Relaxed structures from a DFT study of the aqueous cleavage of the Ge-O bond of GeCl(OH)2-OGeH3 (a cluster model of GeO2) by acid hydrolysis with H3O⁺; 3 further explicit waters

They can include metastable forms and fragments. Learned potentials proposed many of the starting structures.

The reactants' complex (1 Cl, 2 Ge, 14 H and 7 O atoms, charge +1, singlet), relaxed in B3LYP-D4 in a continuum of water:
24
pbc="F F F"
O -2.089 -1.107 -0.756
Ge -1.835 0.486 -0.058
O -1.321 0.468 1.649
Cl -3.727 1.518 -0.248
O -0.591 1.373 -0.922
Ge 0.156 3.021 -0.543
O -0.408 -3.049 0.229
O 1.227 -0.281 -2.109
O 1.732 -1.534 0.045
O 1.395 0.14 1.938
H -1.48 -1.797 -0.387
H -1.909 -0.039 2.235
H -0.878 3.78 0.296
H 0.395 3.626 -1.929
H 1.452 2.718 0.219
H -0.397 -3.859 -0.308
H -0.627 -3.339 1.13
H 1.794 0.997 1.72
H 0.553 0.365 -1.779
H 1.963 0.256 -2.442
H 1.633 -0.842 0.809
H 0.957 -2.173 0.136
H 0.421 0.298 1.92
H 1.585 -1.027 -0.847

The products' complex (1 Cl, 2 Ge, 14 H and 7 O atoms, charge +1, singlet), relaxed in B3LYP-D4 in a continuum of water:
24
pbc="F F F"
O 0.78 0.587 -3.081
Ge -0.589 0.489 -1.974
O -0.771 -1.225 -1.637
Cl -2.386 1.292 -2.89
O 1.711 0.411 0.883
Ge 3.216 -0.074 -0.173
O -1.832 -1.396 0.853
O -2.363 1.293 1.141
O -0.24 1.45 -0.513
O 0.562 -1.459 2.135
H 0.95 1.486 -3.408
H -1.207 -1.372 -0.754
H 3.488 1.218 -0.937
H 4.239 -0.434 0.901
H 2.736 -1.247 -1.026
H 1.266 -0.375 1.408
H -2.564 -1.993 1.072
H -2.16 -0.48 1.019
H -2.267 1.669 2.032
H -3.188 1.668 0.791
H 0.97 0.86 0.358
H -1.019 1.477 0.11
H 0.999 -2.312 1.982
H -0.331 -1.534 1.709

An intermediate (1 Cl, 2 Ge, 14 H and 7 O atoms, charge +1, singlet), relaxed in B3LYP-D4 in a continuum of water:
24
pbc="F F F"
O 2.367 -1.43 0.271
Ge 1.26 -0.548 -0.812
O 1.651 0.794 -1.917
Cl 1.297 -2.169 -2.456
O -0.54 -0.844 -0.496
Ge -1.434 -2.478 -0.17
O -0.027 0.015 2.736
O -0.03 3.079 -0.055
O 1.231 0.825 0.6
O -1.972 1.167 -0.26
H 2.619 -2.287 -0.11
H 1.738 0.481 -2.832
H -2.063 -2.854 -1.511
H -0.311 -3.397 0.301
H -2.429 -2.06 0.911
H -1.152 0.031 -0.396
H 0.551 -0.361 3.419
H -0.625 -0.71 2.489
H 0.28 3.531 -0.857
H -0.097 3.768 0.626
H 0.813 1.697 0.349
H 0.774 0.511 1.447
H -2.526 1.284 -1.049
H -1.375 1.954 -0.228

An intermediate (1 Cl, 2 Ge, 14 H and 7 O atoms, charge +1, singlet), relaxed in B3LYP-D4 in a continuum of water:
24
pbc="F F F"
O 1.686 -1.026 -0.5
Ge 0.43 -0.392 -1.639
O -0.54 -1.521 -2.627
Cl 1.998 -0.015 -3.328
O -0.876 -0.68 -0.203
Ge -2.593 0.077 -0.091
O -0.28 -1.399 2.347
O -0.015 1.351 -1.527
O 1.691 0.231 1.77
O 0.561 2.339 0.974
H 2.547 -1.118 -0.94
H -0.17 -1.6 -3.522
H -2.411 1.406 0.643
H -3.002 0.205 -1.555
H -3.37 -0.973 0.705
H -1.012 -1.18 2.947
H -0.023 -2.31 2.565
H -0.567 -1.025 0.676
H 0.403 1.869 -2.234
H 0.336 2.089 0.043
H 0.973 -0.322 2.203
H 1.828 -0.251 0.885
H 1.249 1.143 1.501
H 1.156 3.103 0.907
